Relaxed structures: Fm-3m ThP(100) on Fd-3m Ge(100)

5 cells of ThP(100) on 5 of Ge(100), with [03-1] along [01-3]; the film is strained by −3.4% and −3.4% in the plane and +0.7% along its normal. The learned potential PET-MAD placed the film on the substrate, for up to three pairs of terminations. DFT then relaxed up to 6 Å on each side of the interface, with the rest of the substrate held and the rest of the film rigid, and the same atoms of each slab alone.

The interface (80 Ge, 10 H, 20 P and 20 Th atoms), relaxed in r2SCAN+rVV10:
130
Lattice="4.0008 8.0016 0 -8.0016 4.0008 0 0 0 48" pbc="T T F"
H -2.807 2.016 7.17
H -1.188 2.007 7.176
H -6.807 6.016 7.17
H -5.189 6.008 7.176
H -2.807 6.016 7.17
H -1.188 6.008 7.176
H 1.194 6.016 7.17
H 2.812 6.008 7.176
H -2.807 10.017 7.17
H -1.188 10.009 7.176
Ge -3.996 2.009 8.115
Ge 0.005 2.009 8.115
Ge -3.996 6.01 8.115
Ge 0.005 6.01 8.115
Ge -3.996 10.011 8.115
Ge 0.003 0.008 9.492
Ge -3.997 4.009 9.492
Ge 0.003 4.009 9.492
Ge -3.997 8.01 9.492
Ge 0.003 8.01 9.492
Ge -5.998 4.005 10.901
Ge -1.997 4.005 10.901
Ge 2.004 4.005 10.901
Ge -1.997 8.006 10.901
Ge 2.004 8.006 10.901
Ge -1.999 2.005 12.322
Ge -6 6.005 12.322
Ge -1.999 6.005 12.322
Ge 2.001 6.005 12.322
Ge -2 10.006 12.322
Ge -4.001 2 13.739
Ge 0 2 13.739
Ge -4.001 6.001 13.739
Ge 0 6.001 13.739
Ge -4.001 10.002 13.739
Ge 0 0 15.153
Ge -4.001 4.001 15.153
Ge 0 4.001 15.153
Ge -4.001 8.002 15.153
Ge 0 8.002 15.153
Ge -6.001 4.001 16.568
Ge -2 4.001 16.568
Ge 2 4.001 16.568
Ge -2 8.002 16.568
Ge 2 8.002 16.568
Ge -2 2 17.983
Ge -6.001 6.001 17.983
Ge -2 6.001 17.983
Ge 2 6.001 17.983
Ge -2 10.002 17.983
Ge -4.001 2 19.397
Ge 0 2 19.397
Ge -4.001 6.001 19.397
Ge 0 6.001 19.397
Ge -4.001 10.002 19.397
Ge 0 0 20.811
Ge -4.001 4.001 20.811
Ge 0 4.001 20.811
Ge -4.001 8.002 20.811
Ge 0 8.002 20.811
Ge -6.001 4.001 22.226
Ge -2 4.001 22.226
Ge 2 4.001 22.226
Ge -2 8.002 22.226
Ge 2 8.002 22.226
Ge -2 2 23.64
Ge -6.001 6.001 23.64
Ge -2 6.001 23.64
Ge 2 6.001 23.64
Ge -2 10.002 23.64
Ge -3.998 2.044 25.047
Ge 0.008 5.962 25.039
Ge -4 6.114 25.046
Ge -0.002 1.914 25.055
Ge -4.009 10 25.082
Ge 0.034 3.919 26.411
Ge -4.025 4.115 26.381
Ge 0.014 7.993 26.392
Ge -3.986 8.063 26.586
Ge -4.021 11.95 26.565
Ge -2.012 3.976 27.735
Ge -5.945 3.945 27.895
Ge -1.882 8.002 27.926
Ge -6.049 7.889 27.963
Ge 1.902 7.938 27.967
Ge -2.606 2.078 29.169
Ge -1.493 5.913 29.163
Ge 1.166 5.87 29.237
Ge -1.183 10.036 29.263
Ge -6.106 5.828 29.432
Th -3.346 4.349 31.296
Th -0.881 1.214 31.627
Th -5.771 7.617 31.647
Th -0.155 6.764 31.788
P -0.587 3.974 32.039
P 2.743 6.426 32.033
P -2.991 7.154 32.026
Th -2.491 9.959 31.994
P -6.082 4.713 32.082
P 0.332 9.55 32.146
P -0.896 1.176 34.768
P -3.315 4.373 34.772
P -0.128 6.782 34.809
P -5.729 7.59 34.755
Th -0.532 3.978 34.888
Th -6.1 4.79 34.906
Th 2.673 6.385 34.915
Th -2.935 7.157 34.914
Th 0.31 9.586 34.95
P -2.511 9.973 34.91
Th -0.908 1.172 37.847
Th -3.308 4.372 37.847
Th -0.108 6.773 37.847
Th -5.709 7.573 37.847
Th -2.508 9.973 37.847
P -0.509 3.972 37.86
P -6.11 4.772 37.86
P 2.692 6.373 37.86
P -2.909 7.173 37.86
P 0.291 9.573 37.86
Th -0.506 3.967 40.667
Th -6.107 4.767 40.667
Th 2.695 6.367 40.667
Th -2.907 7.168 40.667
Th 0.294 9.568 40.667
P -0.906 1.168 40.885
P -3.306 4.369 40.885
P -0.106 6.77 40.885
P -5.707 7.57 40.885
P -2.506 9.97 40.885

The strained slab of Fm-3m ThP(100) alone (20 P and 20 Th atoms), relaxed in r2SCAN+rVV10:
40
Lattice="4.0008 8.0016 0 -8.0016 4.0008 0 0 0 22.4" pbc="T T F"
P -0.472 3.986 6.639
P -6.074 4.786 6.639
P 2.728 6.386 6.639
P -2.873 7.187 6.639
P 0.328 9.587 6.639
Th -0.873 1.185 6.884
Th -3.273 4.386 6.884
Th -0.072 6.786 6.884
Th -5.674 7.587 6.884
Th -2.473 9.987 6.884
P -0.873 1.186 9.726
Th -0.473 3.987 9.701
P -3.273 4.387 9.726
Th -6.074 4.787 9.701
Th 2.728 6.387 9.701
P -0.072 6.787 9.726
Th -2.873 7.187 9.701
P -5.673 7.587 9.726
Th 0.328 9.588 9.701
P -2.473 9.988 9.726
Th -0.872 1.186 12.657
P -0.473 3.987 12.67
Th -3.273 4.387 12.657
P -6.074 4.787 12.67
P 2.727 6.388 12.67
Th -0.072 6.788 12.657
P -2.874 7.188 12.67
Th -5.673 7.588 12.657
P 0.327 9.588 12.67
Th -2.473 9.988 12.657
Th -0.47 3.982 15.477
Th -6.072 4.782 15.477
Th 2.73 6.382 15.477
Th -2.871 7.182 15.477
Th 0.33 9.583 15.477
P -0.87 1.183 15.695
P -3.271 4.384 15.695
P -0.07 6.784 15.695
P -5.671 7.585 15.695
P -2.471 9.985 15.695
